Relaxed surfaces of Sc3InN2 (P63/mmc)

Miller indices refer to the conventional cell with roughly a = 3.2 Å, c = 20.1 Å. A slab's termination, or an adsorbate's site, needn't be the most stable one. Unless it was free, the lattice is the bulk crystal's, which may come from another functional.

A (0001) slab (2 In, 4 N and 6 Sc atoms), relaxed in RPBE with the first 7 atoms held:
12
Lattice="3.2753 0 0 -1.6377 2.8365 0 0 0 32.6424" pbc="T T F"
N 1.638 0.946 11.301
Sc 0 1.891 12.438
In 0 0 15.027
Sc 0 1.891 17.616
N 1.638 0.946 18.753
Sc 0 0 20.11
N 0 1.891 21.466
Sc 1.638 0.946 7.444
N 0 1.891 8.59
Sc 0 0 9.94
Sc 1.638 0.946 22.609
In 0 0 25.244

A (0001) slab with N added as an adsorbate (6 In, 13 N and 18 Sc atoms), relaxed in RPBE with the first 27 atoms held:
37
Lattice="0 5.673 0 -4.913 2.8365 0 0 0 32.6424" pbc="T T F"
In 0 0 6.149
In -1.638 2.837 6.149
In -3.275 5.673 6.149
Sc -1.638 0.946 8.783
Sc -3.275 3.782 8.783
Sc 0 3.782 8.783
N -3.275 1.891 9.926
N 0 1.891 9.926
N -1.638 4.728 9.926
Sc 0 0 11.283
Sc -1.638 2.837 11.283
Sc -3.275 5.673 11.283
N -1.638 0.946 12.64
N -3.275 3.782 12.64
N 0 3.782 12.64
Sc -3.275 1.891 13.777
Sc 0 1.891 13.777
Sc -1.638 4.728 13.777
In 0 0 16.366
In -1.638 2.837 16.366
In -3.275 5.673 16.366
Sc -3.275 1.891 18.954
Sc 0 1.891 18.954
Sc -1.638 4.728 18.954
N -1.638 0.946 20.091
N -3.275 3.782 20.091
N 0 3.782 20.091
Sc -4.911 2.835 21.4
Sc -1.634 2.834 21.491
Sc -3.272 5.671 21.491
N -3.285 1.896 22.779
N 0 1.878 22.779
N -1.626 4.734 22.779
Sc -1.493 0.862 23.986
Sc -3.416 3.699 23.984
Sc -4.911 6.782 23.984
N -4.911 2.835 25.047

A (0001) slab with H added as an adsorbate (1 H, 6 In, 12 N and 18 Sc atoms), relaxed in RPBE with the first 27 atoms held:
37
Lattice="0 5.673 0 -4.913 2.8365 0 0 0 32.6424" pbc="T T F"
In 0 0 6.149
In -1.638 2.837 6.149
In -3.275 5.673 6.149
Sc -1.638 0.946 8.783
Sc -3.275 3.782 8.783
Sc 0 3.782 8.783
N -3.275 1.891 9.926
N 0 1.891 9.926
N -1.638 4.728 9.926
Sc 0 0 11.283
Sc -1.638 2.837 11.283
Sc -3.275 5.673 11.283
N -1.638 0.946 12.64
N -3.275 3.782 12.64
N 0 3.782 12.64
Sc -3.275 1.891 13.777
Sc 0 1.891 13.777
Sc -1.638 4.728 13.777
In 0 0 16.366
In -1.638 2.837 16.366
In -3.275 5.673 16.366
Sc -3.275 1.891 18.954
Sc 0 1.891 18.954
Sc -1.638 4.728 18.954
N -1.638 0.946 20.091
N -3.275 3.782 20.091
N 0 3.782 20.091
Sc 0 0 21.44
Sc -1.638 2.836 21.454
Sc -3.275 5.673 21.454
N -3.276 1.892 22.807
N 0 1.889 22.809
N -1.636 4.728 22.809
Sc -1.594 0.92 23.944
Sc -3.318 3.757 23.943
Sc 0 3.832 23.943
H -4.912 2.836 24.956

A (0001) slab with H added as an adsorbate (1 H, 6 In, 12 N and 18 Sc atoms), relaxed in RPBE with the first 27 atoms held:
37
Lattice="0 5.673 0 -4.913 2.8365 0 0 0 32.6424" pbc="T T F"
In 0 0 6.149
In -1.638 2.837 6.149
In -3.275 5.673 6.149
Sc -1.638 0.946 8.783
Sc -3.275 3.782 8.783
Sc 0 3.782 8.783
N -3.275 1.891 9.926
N 0 1.891 9.926
N -1.638 4.728 9.926
Sc 0 0 11.283
Sc -1.638 2.837 11.283
Sc -3.275 5.673 11.283
N -1.638 0.946 12.64
N -3.275 3.782 12.64
N 0 3.782 12.64
Sc -3.275 1.891 13.777
Sc 0 1.891 13.777
Sc -1.638 4.728 13.777
In 0 0 16.366
In -1.638 2.837 16.366
In -3.275 5.673 16.366
Sc -3.275 1.891 18.954
Sc 0 1.891 18.954
Sc -1.638 4.728 18.954
N -1.638 0.946 20.091
N -3.275 3.782 20.091
N 0 3.782 20.091
Sc -0.01 0.006 21.46
Sc -1.627 2.843 21.46
Sc -3.275 5.661 21.46
N -3.275 1.891 22.702
N 0 1.891 22.847
N -1.638 4.728 22.847
Sc -1.708 0.986 23.966
Sc -3.275 3.701 23.966
Sc -4.843 6.659 23.966
H -3.275 1.891 25.181

A (0001) slab with OH added as an adsorbate (1 H, 6 In, 12 N, 1 O and 18 Sc atoms), relaxed in RPBE with the first 27 atoms held:
38
Lattice="0 5.673 0 -4.913 2.8365 0 0 0 32.6424" pbc="T T F"
In 0 0 6.149
In -1.638 2.837 6.149
In -3.275 5.673 6.149
Sc -1.638 0.946 8.783
Sc -3.275 3.782 8.783
Sc 0 3.782 8.783
N -3.275 1.891 9.926
N 0 1.891 9.926
N -1.638 4.728 9.926
Sc 0 0 11.283
Sc -1.638 2.837 11.283
Sc -3.275 5.673 11.283
N -1.638 0.946 12.64
N -3.275 3.782 12.64
N 0 3.782 12.64
Sc -3.275 1.891 13.777
Sc 0 1.891 13.777
Sc -1.638 4.728 13.777
In 0 0 16.366
In -1.638 2.837 16.366
In -3.275 5.673 16.366
Sc -3.275 1.891 18.954
Sc 0 1.891 18.954
Sc -1.638 4.728 18.954
N -1.638 0.946 20.091
N -3.275 3.782 20.091
N 0 3.782 20.091
Sc 0 0 21.436
Sc -1.638 2.837 21.459
Sc -3.275 5.673 21.459
N -3.295 1.903 22.803
N 0 1.868 22.803
N -1.618 4.739 22.803
Sc -3.323 3.755 23.952
Sc -1.59 6.59 23.952
Sc -4.912 6.674 23.952
O 0 0 25.21
H 0 0 26.177

A (0001) slab with OH added as an adsorbate (1 H, 6 In, 12 N, 1 O and 18 Sc atoms), relaxed in RPBE with the first 27 atoms held:
38
Lattice="0 5.673 0 -4.913 2.8365 0 0 0 32.6424" pbc="T T F"
In 0 0 6.149
In -1.638 2.837 6.149
In -3.275 5.673 6.149
Sc -1.638 0.946 8.783
Sc -3.275 3.782 8.783
Sc 0 3.782 8.783
N -3.275 1.891 9.926
N 0 1.891 9.926
N -1.638 4.728 9.926
Sc 0 0 11.283
Sc -1.638 2.837 11.283
Sc -3.275 5.673 11.283
N -1.638 0.946 12.64
N -3.275 3.782 12.64
N 0 3.782 12.64
Sc -3.275 1.891 13.777
Sc 0 1.891 13.777
Sc -1.638 4.728 13.777
In 0 0 16.366
In -1.638 2.837 16.366
In -3.275 5.673 16.366
Sc -3.275 1.891 18.954
Sc 0 1.891 18.954
Sc -1.638 4.728 18.954
N -1.638 0.946 20.091
N -3.275 3.782 20.091
N 0 3.782 20.091
Sc -0.012 0.007 21.458
Sc -1.626 2.843 21.458
Sc -3.275 5.659 21.459
N -3.275 1.891 22.712
N -4.912 4.728 22.842
N -1.638 4.728 22.842
Sc -1.699 0.981 23.956
Sc -3.275 3.71 23.956
Sc -4.852 6.654 23.956
O -3.275 7.561 25.296
H -3.275 7.56 26.266
